Relaxed structures from a DFT study of the etch step *ReCl + *Cl → ReCl2(g) (the Re is an adatom, and takes Cl from the terrace) on Re(0001) with 3.8 Cl per nm² on its terrace

They can include metastable forms and reference structures, such as a clean host or a free molecule. Learned potentials proposed many of the starting structures, and made any amorphous part.

A slab (Cl5Re65), relaxed in r2SCAN+rVV10 with the first 32 atoms held:
70
Lattice="11.006 0 0 -5.503 9.5315 0 0 0 22.5" pbc="T T F"
Re 0 1.589 6
Re 2.752 1.589 6
Re 5.503 1.589 6
Re 8.255 1.589 6
Re -1.376 3.971 6
Re 1.376 3.971 6
Re 4.127 3.971 6
Re 6.879 3.971 6
Re -2.752 6.354 6
Re 0 6.354 6
Re 2.752 6.354 6
Re 5.503 6.354 6
Re -4.127 8.737 6
Re -1.376 8.737 6
Re 1.376 8.737 6
Re 4.127 8.737 6
Re 1.376 0.794 8.226
Re 4.127 0.794 8.226
Re 6.879 0.794 8.226
Re 9.63 0.794 8.226
Re 0 3.177 8.226
Re 2.752 3.177 8.226
Re 5.503 3.177 8.226
Re 8.255 3.177 8.226
Re -1.376 5.56 8.226
Re 1.376 5.56 8.226
Re 4.127 5.56 8.226
Re 6.879 5.56 8.226
Re -2.752 7.943 8.226
Re 0 7.943 8.226
Re 2.752 7.943 8.226
Re 5.503 7.943 8.226
Re -0.006 1.588 10.52
Re 5.489 1.582 10.531
Re 8.255 1.587 10.538
Re 1.39 3.963 10.475
Re 4.11 3.967 10.471
Re 6.877 3.976 10.515
Re -2.756 6.356 10.536
Re -0.002 6.366 10.471
Re 5.511 6.364 10.488
Re -4.122 8.742 10.496
Re 1.358 8.728 10.495
Re 4.144 8.732 10.468
Re 2.752 1.59 10.553
Re -1.378 3.974 10.554
Re 2.754 6.357 10.586
Re -1.388 8.752 10.562
Re 1.362 0.739 12.598
Re 6.829 0.798 12.595
Re 9.654 0.822 12.64
Re -0.033 3.178 12.603
Re 2.732 3.228 12.596
Re 5.552 3.209 12.561
Re -1.361 5.595 12.621
Re -2.781 7.93 12.611
Re 0.016 7.96 12.593
Re 5.471 7.961 12.56
Re 8.247 3.138 12.667
Re 1.321 5.527 12.678
Re 4.182 5.51 12.683
Re 6.872 5.545 12.652
Re 2.789 8.036 12.668
Re 4.186 0.759 12.757
Re 2.748 6.394 14.442
Cl 2.63 1.653 14.532
Cl -1.372 2.396 14.618
Cl -2.761 6.383 14.596
Cl 0.083 9.487 14.668
Cl 2.672 6.389 16.709

A slab (Cl5Re65), relaxed in r2SCAN+rVV10 with the first 32 atoms held:
70
Lattice="11.006 0 0 -5.503 9.5315 0 0 0 22.5" pbc="T T F"
Re 0 1.589 6
Re 2.752 1.589 6
Re 5.503 1.589 6
Re 8.255 1.589 6
Re -1.376 3.971 6
Re 1.376 3.971 6
Re 4.127 3.971 6
Re 6.879 3.971 6
Re -2.752 6.354 6
Re 0 6.354 6
Re 2.752 6.354 6
Re 5.503 6.354 6
Re -4.127 8.737 6
Re -1.376 8.737 6
Re 1.376 8.737 6
Re 4.127 8.737 6
Re 1.376 0.794 8.226
Re 4.127 0.794 8.226
Re 6.879 0.794 8.226
Re 9.63 0.794 8.226
Re 0 3.177 8.226
Re 2.752 3.177 8.226
Re 5.503 3.177 8.226
Re 8.255 3.177 8.226
Re -1.376 5.56 8.226
Re 1.376 5.56 8.226
Re 4.127 5.56 8.226
Re 6.879 5.56 8.226
Re -2.752 7.943 8.226
Re 0 7.943 8.226
Re 2.752 7.943 8.226
Re 5.503 7.943 8.226
Re 2.769 1.578 10.452
Re 5.491 1.573 10.488
Re -1.373 3.977 10.521
Re 1.37 3.994 10.514
Re 6.888 3.981 10.474
Re 2.737 6.341 10.48
Re -2.748 6.365 10.505
Re -0.003 6.355 10.549
Re 5.509 6.35 10.46
Re -4.13 8.735 10.517
Re 1.367 8.736 10.485
Re -0.006 1.586 10.554
Re 8.254 1.587 10.556
Re 4.133 3.975 10.595
Re -1.382 8.732 10.554
Re 4.124 8.743 10.559
Re 6.87 5.557 12.546
Re 1.346 0.795 12.591
Re 4.123 0.842 12.616
Re 6.881 0.786 12.6
Re -0.004 3.233 12.613
Re 8.231 3.196 12.613
Re -1.375 5.53 12.629
Re -2.765 7.893 12.629
Re 2.705 7.924 12.56
Re 0.047 7.96 12.62
Re 5.522 7.961 12.614
Re 2.698 3.088 12.669
Re 5.531 3.156 12.678
Re 1.356 5.56 12.653
Re 4.134 5.653 12.694
Re 9.673 0.765 12.785
Re 4.06 3.988 14.447
Cl -1.371 8.742 14.535
Cl 8.13 1.637 14.59
Cl -0.056 4.779 14.649
Cl -5.369 9.472 14.644
Cl 3.947 3.939 16.711

A slab (Cl5Re65), relaxed in r2SCAN+rVV10 with the first 32 atoms held:
70
Lattice="11.006 0 0 -5.503 9.5315 0 0 0 22.5" pbc="T T F"
Re 0 1.589 6
Re 2.752 1.589 6
Re 5.503 1.589 6
Re 8.255 1.589 6
Re -1.376 3.971 6
Re 1.376 3.971 6
Re 4.127 3.971 6
Re 6.879 3.971 6
Re -2.752 6.354 6
Re 0 6.354 6
Re 2.752 6.354 6
Re 5.503 6.354 6
Re -4.127 8.737 6
Re -1.376 8.737 6
Re 1.376 8.737 6
Re 4.127 8.737 6
Re 1.376 0.794 8.226
Re 4.127 0.794 8.226
Re 6.879 0.794 8.226
Re 9.63 0.794 8.226
Re 0 3.177 8.226
Re 2.752 3.177 8.226
Re 5.503 3.177 8.226
Re 8.255 3.177 8.226
Re -1.376 5.56 8.226
Re 1.376 5.56 8.226
Re 4.127 5.56 8.226
Re 6.879 5.56 8.226
Re -2.752 7.943 8.226
Re 0 7.943 8.226
Re 2.752 7.943 8.226
Re 5.503 7.943 8.226
Re -0.004 1.592 10.511
Re 8.257 1.588 10.532
Re 1.396 3.959 10.478
Re 4.112 3.964 10.491
Re 6.871 3.974 10.515
Re -2.754 6.356 10.538
Re -0.004 6.37 10.481
Re 5.507 6.367 10.484
Re -4.12 8.737 10.496
Re -1.383 8.748 10.544
Re 1.363 8.727 10.463
Re 4.143 8.733 10.477
Re 2.762 1.585 10.575
Re 5.487 1.587 10.55
Re -1.373 3.978 10.551
Re 2.748 6.359 10.589
Re 1.349 0.752 12.58
Re 6.87 0.79 12.568
Re 9.653 0.828 12.631
Re -0.034 3.168 12.607
Re 2.711 3.247 12.623
Re 5.547 3.225 12.618
Re 8.276 3.158 12.635
Re 6.853 5.534 12.635
Re -1.367 5.594 12.628
Re 0.03 7.933 12.566
Re -2.755 7.964 12.618
Re 5.465 7.963 12.56
Re 1.314 5.522 12.688
Re 4.172 5.522 12.685
Re 2.748 8.035 12.682
Re 4.132 0.734 12.778
Cl 2.547 1.606 14.54
Re 2.74 6.38 14.457
Cl 5.691 1.615 14.57
Cl 9.616 2.399 14.623
Cl -2.789 6.393 14.561
Cl 2.775 6.322 16.725

A slab (Cl3Re64), relaxed in r2SCAN+rVV10 with the first 32 atoms held:
67
Lattice="11.006 0 0 -5.503 9.5315 0 0 0 22.5" pbc="T T F"
Re 0 1.589 6
Re 2.752 1.589 6
Re 5.503 1.589 6
Re 8.255 1.589 6
Re -1.376 3.971 6
Re 1.376 3.971 6
Re 4.127 3.971 6
Re 6.879 3.971 6
Re -2.752 6.354 6
Re 0 6.354 6
Re 2.752 6.354 6
Re 5.503 6.354 6
Re -4.127 8.737 6
Re -1.376 8.737 6
Re 1.376 8.737 6
Re 4.127 8.737 6
Re 1.376 0.794 8.226
Re 4.127 0.794 8.226
Re 6.879 0.794 8.226
Re 9.63 0.794 8.226
Re 0 3.177 8.226
Re 2.752 3.177 8.226
Re 5.503 3.177 8.226
Re 8.255 3.177 8.226
Re -1.376 5.56 8.226
Re 1.376 5.56 8.226
Re 4.127 5.56 8.226
Re 6.879 5.56 8.226
Re -2.752 7.943 8.226
Re 0 7.943 8.226
Re 2.752 7.943 8.226
Re 5.503 7.943 8.226
Re -0.005 1.592 10.538
Re 2.758 1.591 10.514
Re 8.258 1.585 10.544
Re -1.371 3.97 10.544
Re 1.382 3.969 10.511
Re 4.128 3.969 10.517
Re 6.876 3.973 10.515
Re -0.001 6.354 10.511
Re 2.748 6.356 10.502
Re 5.506 6.355 10.517
Re -4.126 8.731 10.514
Re -1.378 8.739 10.524
Re 1.375 8.738 10.511
Re 4.133 8.733 10.511
Re 5.502 1.589 10.559
Re -2.752 6.355 10.559
Re 1.397 0.782 12.573
Re 4.072 0.763 12.644
Re 6.887 0.759 12.625
Re 2.72 3.194 12.598
Re 5.511 3.238 12.644
Re 8.284 3.16 12.619
Re 6.83 5.523 12.644
Re -1.341 5.571 12.625
Re 1.372 5.563 12.595
Re 4.122 5.563 12.585
Re 0.025 7.928 12.588
Re 2.747 7.945 12.595
Re -2.752 8.006 12.644
Re 5.473 7.962 12.598
Re 9.637 0.804 12.658
Re -0.005 3.166 12.658
Cl 5.474 1.599 14.534
Cl -2.775 6.374 14.534
Cl 9.624 2.388 14.646

A slab (Cl3Re64), relaxed in r2SCAN+rVV10 with the first 32 atoms held:
67
Lattice="11.006 0 0 -5.503 9.5315 0 0 0 22.5" pbc="T T F"
Re 0 1.589 6
Re 2.752 1.589 6
Re 5.503 1.589 6
Re 8.255 1.589 6
Re -1.376 3.971 6
Re 1.376 3.971 6
Re 4.127 3.971 6
Re 6.879 3.971 6
Re -2.752 6.354 6
Re 0 6.354 6
Re 2.752 6.354 6
Re 5.503 6.354 6
Re -4.127 8.737 6
Re -1.376 8.737 6
Re 1.376 8.737 6
Re 4.127 8.737 6
Re 1.376 0.794 8.226
Re 4.127 0.794 8.226
Re 6.879 0.794 8.226
Re 9.63 0.794 8.226
Re 0 3.177 8.226
Re 2.752 3.177 8.226
Re 5.503 3.177 8.226
Re 8.255 3.177 8.226
Re -1.376 5.56 8.226
Re 1.376 5.56 8.226
Re 4.127 5.56 8.226
Re 6.879 5.56 8.226
Re -2.752 7.943 8.226
Re 0 7.943 8.226
Re 2.752 7.943 8.226
Re 5.503 7.943 8.226
Re 0.003 1.583 10.513
Re 2.75 1.59 10.517
Re 5.503 1.586 10.517
Re -1.381 3.968 10.512
Re 1.375 3.975 10.521
Re 4.129 3.973 10.517
Re 6.882 3.97 10.521
Re -2.752 6.361 10.512
Re 0.006 6.351 10.512
Re 5.497 6.354 10.513
Re -1.379 8.735 10.521
Re 1.378 8.743 10.513
Re 4.127 8.737 10.509
Re 8.252 1.595 10.565
Re 2.747 6.349 10.565
Re -4.121 8.736 10.565
Re 4.157 0.813 12.597
Re 9.642 0.783 12.615
Re 2.752 3.142 12.597
Re 0.024 3.186 12.583
Re 5.472 3.194 12.597
Re 6.874 5.535 12.583
Re -1.376 5.56 12.576
Re 5.487 7.939 12.615
Re -0.02 7.96 12.582
Re 2.756 7.959 12.615
Re 1.366 0.849 12.653
Re 6.836 0.759 12.653
Re 8.264 3.242 12.669
Re 1.315 5.536 12.669
Re 4.179 5.541 12.653
Re -2.7 7.902 12.669
Cl 8.262 1.592 14.548
Cl 2.745 6.359 14.548
Cl -4.128 8.729 14.548

A slab (Cl3Re64), relaxed in r2SCAN+rVV10 with the first 32 atoms held:
67
Lattice="11.006 0 0 -5.503 9.5315 0 0 0 22.5" pbc="T T F"
Re 0 1.589 6
Re 2.752 1.589 6
Re 5.503 1.589 6
Re 8.255 1.589 6
Re -1.376 3.971 6
Re 1.376 3.971 6
Re 4.127 3.971 6
Re 6.879 3.971 6
Re -2.752 6.354 6
Re 0 6.354 6
Re 2.752 6.354 6
Re 5.503 6.354 6
Re -4.127 8.737 6
Re -1.376 8.737 6
Re 1.376 8.737 6
Re 4.127 8.737 6
Re 1.376 0.794 8.226
Re 4.127 0.794 8.226
Re 6.879 0.794 8.226
Re 9.63 0.794 8.226
Re 0 3.177 8.226
Re 2.752 3.177 8.226
Re 5.503 3.177 8.226
Re 8.255 3.177 8.226
Re -1.376 5.56 8.226
Re 1.376 5.56 8.226
Re 4.127 5.56 8.226
Re 6.879 5.56 8.226
Re -2.752 7.943 8.226
Re 0 7.943 8.226
Re 2.752 7.943 8.226
Re 5.503 7.943 8.226
Re 2.75 1.588 10.517
Re 8.256 1.588 10.517
Re -1.375 3.975 10.518
Re 1.375 3.975 10.518
Re 4.131 3.971 10.517
Re 6.875 3.971 10.517
Re -2.748 6.353 10.51
Re 2.748 6.353 10.51
Re 5.503 6.362 10.511
Re -4.13 8.74 10.523
Re -1.372 8.743 10.516
Re 1.372 8.743 10.516
Re 4.13 8.74 10.523
Re 0 1.591 10.563
Re 5.503 1.599 10.562
Re 0 6.359 10.565
Re 4.072 0.762 12.632
Re 6.935 0.762 12.632
Re 0 3.183 12.625
Re 2.75 3.204 12.585
Re 8.256 3.204 12.585
Re -1.428 5.535 12.649
Re 1.428 5.536 12.65
Re 4.116 5.562 12.59
Re 6.89 5.562 12.59
Re -2.772 7.949 12.581
Re 2.772 7.949 12.581
Re 5.503 7.902 12.612
Re 0 7.963 12.626
Re 1.438 0.767 12.658
Re 9.568 0.767 12.658
Re 5.503 3.23 12.66
Cl 0 1.568 14.543
Cl 5.503 1.566 14.52
Cl 0 6.356 14.545

A slab (Cl5Re65), relaxed in r2SCAN+rVV10 with the first 32 atoms held:
70
Lattice="11.006 0 0 -5.503 9.5315 0 0 0 22.5" pbc="T T F"
Re 0 1.589 6
Re 2.752 1.589 6
Re 5.503 1.589 6
Re 8.255 1.589 6
Re -1.376 3.971 6
Re 1.376 3.971 6
Re 4.127 3.971 6
Re 6.879 3.971 6
Re -2.752 6.354 6
Re 0 6.354 6
Re 2.752 6.354 6
Re 5.503 6.354 6
Re -4.127 8.737 6
Re -1.376 8.737 6
Re 1.376 8.737 6
Re 4.127 8.737 6
Re 1.376 0.794 8.226
Re 4.127 0.794 8.226
Re 6.879 0.794 8.226
Re 9.63 0.794 8.226
Re 0 3.177 8.226
Re 2.752 3.177 8.226
Re 5.503 3.177 8.226
Re 8.255 3.177 8.226
Re -1.376 5.56 8.226
Re 1.376 5.56 8.226
Re 4.127 5.56 8.226
Re 6.879 5.56 8.226
Re -2.752 7.943 8.226
Re 0 7.943 8.226
Re 2.752 7.943 8.226
Re 5.503 7.943 8.226
Re -0.006 1.587 10.511
Re 2.75 1.58 10.468
Re 5.496 1.596 10.51
Re 8.249 1.592 10.514
Re -1.385 3.969 10.536
Re 1.374 3.987 10.53
Re 6.868 3.974 10.51
Re 0.01 6.349 10.533
Re 2.737 6.348 10.53
Re -2.747 6.355 10.515
Re 5.51 6.36 10.467
Re -4.128 8.737 10.542
Re -1.374 8.733 10.515
Re 1.374 8.746 10.536
Re 4.126 8.744 10.511
Re 4.13 3.97 10.587
Re 1.354 0.822 12.633
Re 4.111 0.807 12.562
Re 6.875 0.837 12.609
Re 9.624 0.798 12.581
Re 0.021 3.144 12.613
Re 8.216 3.159 12.609
Re -1.376 5.612 12.627
Re 6.86 5.567 12.562
Re -2.697 7.912 12.64
Re -0.045 7.918 12.627
Re 2.791 7.942 12.613
Re 5.468 7.948 12.633
Re 2.699 3.091 12.703
Re 5.52 3.167 12.654
Re 1.393 5.55 12.674
Re 4.175 5.648 12.703
Cl -1.414 3.965 14.514
Cl -4.104 8.723 14.53
Cl 1.362 8.773 14.514
Re 3.491 4.338 14.557
Cl 5.362 3.259 15.327
Cl 1.621 5.418 15.368

A slab (Cl5Re65), relaxed in r2SCAN+rVV10 with the first 32 atoms held:
70
Lattice="11.006 0 0 -5.503 9.5315 0 0 0 22.5" pbc="T T F"
Re 0 1.589 6
Re 2.752 1.589 6
Re 5.503 1.589 6
Re 8.255 1.589 6
Re -1.376 3.971 6
Re 1.376 3.971 6
Re 4.127 3.971 6
Re 6.879 3.971 6
Re -2.752 6.354 6
Re 0 6.354 6
Re 2.752 6.354 6
Re 5.503 6.354 6
Re -4.127 8.737 6
Re -1.376 8.737 6
Re 1.376 8.737 6
Re 4.127 8.737 6
Re 1.376 0.794 8.226
Re 4.127 0.794 8.226
Re 6.879 0.794 8.226
Re 9.63 0.794 8.226
Re 0 3.177 8.226
Re 2.752 3.177 8.226
Re 5.503 3.177 8.226
Re 8.255 3.177 8.226
Re -1.376 5.56 8.226
Re 1.376 5.56 8.226
Re 4.127 5.56 8.226
Re 6.879 5.56 8.226
Re -2.752 7.943 8.226
Re 0 7.943 8.226
Re 2.752 7.943 8.226
Re 5.503 7.943 8.226
Re 0.005 1.582 10.45
Re 2.74 1.603 10.51
Re 5.496 1.595 10.517
Re 8.247 1.586 10.543
Re -1.382 3.986 10.517
Re 4.116 3.97 10.502
Re 6.866 3.975 10.538
Re -0.015 6.341 10.514
Re -2.746 6.353 10.532
Re 2.754 6.363 10.452
Re 5.511 6.361 10.502
Re -4.125 8.738 10.547
Re -1.386 8.743 10.493
Re 1.377 8.744 10.539
Re 4.125 8.738 10.534
Re 1.379 3.976 10.593
Re 4.113 5.602 12.546
Re 1.345 0.818 12.602
Re 4.152 0.805 12.564
Re 9.593 0.79 12.618
Re 5.477 3.172 12.629
Re 8.263 3.194 12.606
Re 6.881 5.561 12.616
Re -2.708 7.931 12.63
Re 5.495 7.898 12.626
Re -0.052 7.957 12.561
Re 6.868 0.767 12.662
Re -0.067 3.088 12.695
Re 2.777 3.16 12.656
Re -1.36 5.574 12.677
Re 1.431 5.675 12.698
Re 2.769 7.972 12.655
Re 0.733 4.363 14.536
Cl -4.105 8.745 14.546
Cl 8.252 0.013 14.625
Cl 6.833 3.98 14.582
Cl 2.599 3.268 15.305
Cl -1.12 5.487 15.337

A slab (Cl5Re65), relaxed in r2SCAN+rVV10 with the first 32 atoms held:
70
Lattice="11.006 0 0 -5.503 9.5315 0 0 0 22.5" pbc="T T F"
Re 0 1.589 6
Re 2.752 1.589 6
Re 5.503 1.589 6
Re 8.255 1.589 6
Re -1.376 3.971 6
Re 1.376 3.971 6
Re 4.127 3.971 6
Re 6.879 3.971 6
Re -2.752 6.354 6
Re 0 6.354 6
Re 2.752 6.354 6
Re 5.503 6.354 6
Re -4.127 8.737 6
Re -1.376 8.737 6
Re 1.376 8.737 6
Re 4.127 8.737 6
Re 1.376 0.794 8.226
Re 4.127 0.794 8.226
Re 6.879 0.794 8.226
Re 9.63 0.794 8.226
Re 0 3.177 8.226
Re 2.752 3.177 8.226
Re 5.503 3.177 8.226
Re 8.255 3.177 8.226
Re -1.376 5.56 8.226
Re 1.376 5.56 8.226
Re 4.127 5.56 8.226
Re 6.879 5.56 8.226
Re -2.752 7.943 8.226
Re 0 7.943 8.226
Re 2.752 7.943 8.226
Re 5.503 7.943 8.226
Re 2.748 6.357 10.447
Re 0.005 1.588 10.51
Re 2.754 1.596 10.503
Re 5.507 1.578 10.464
Re 8.26 1.582 10.507
Re -1.363 3.97 10.514
Re 1.385 3.974 10.545
Re 6.876 3.989 10.518
Re -2.766 6.347 10.517
Re -0.001 6.353 10.533
Re 5.517 6.351 10.542
Re -4.124 8.746 10.536
Re -1.381 8.731 10.505
Re 1.377 8.737 10.546
Re 4.128 8.743 10.508
Re 4.124 3.97 10.588
Re 1.386 0.839 12.609
Re 4.143 0.809 12.555
Re 6.901 0.803 12.643
Re 9.641 0.829 12.589
Re -0.019 3.192 12.637
Re 8.257 3.156 12.556
Re 1.363 5.546 12.622
Re -1.363 5.551 12.606
Re -2.699 7.921 12.621
Re -0.046 7.948 12.627
Re 2.783 7.936 12.633
Re 5.445 7.937 12.612
Re 2.764 3.146 12.659
Re 5.562 3.081 12.692
Re 6.9 5.544 12.68
Re 4.054 5.637 12.705
Re 4.833 4.349 14.546
Cl -4.127 8.763 14.511
Cl -0.004 4.775 14.625
Cl 1.376 8.719 14.559
Cl 2.997 3.224 15.331
Cl 6.747 5.4 15.316
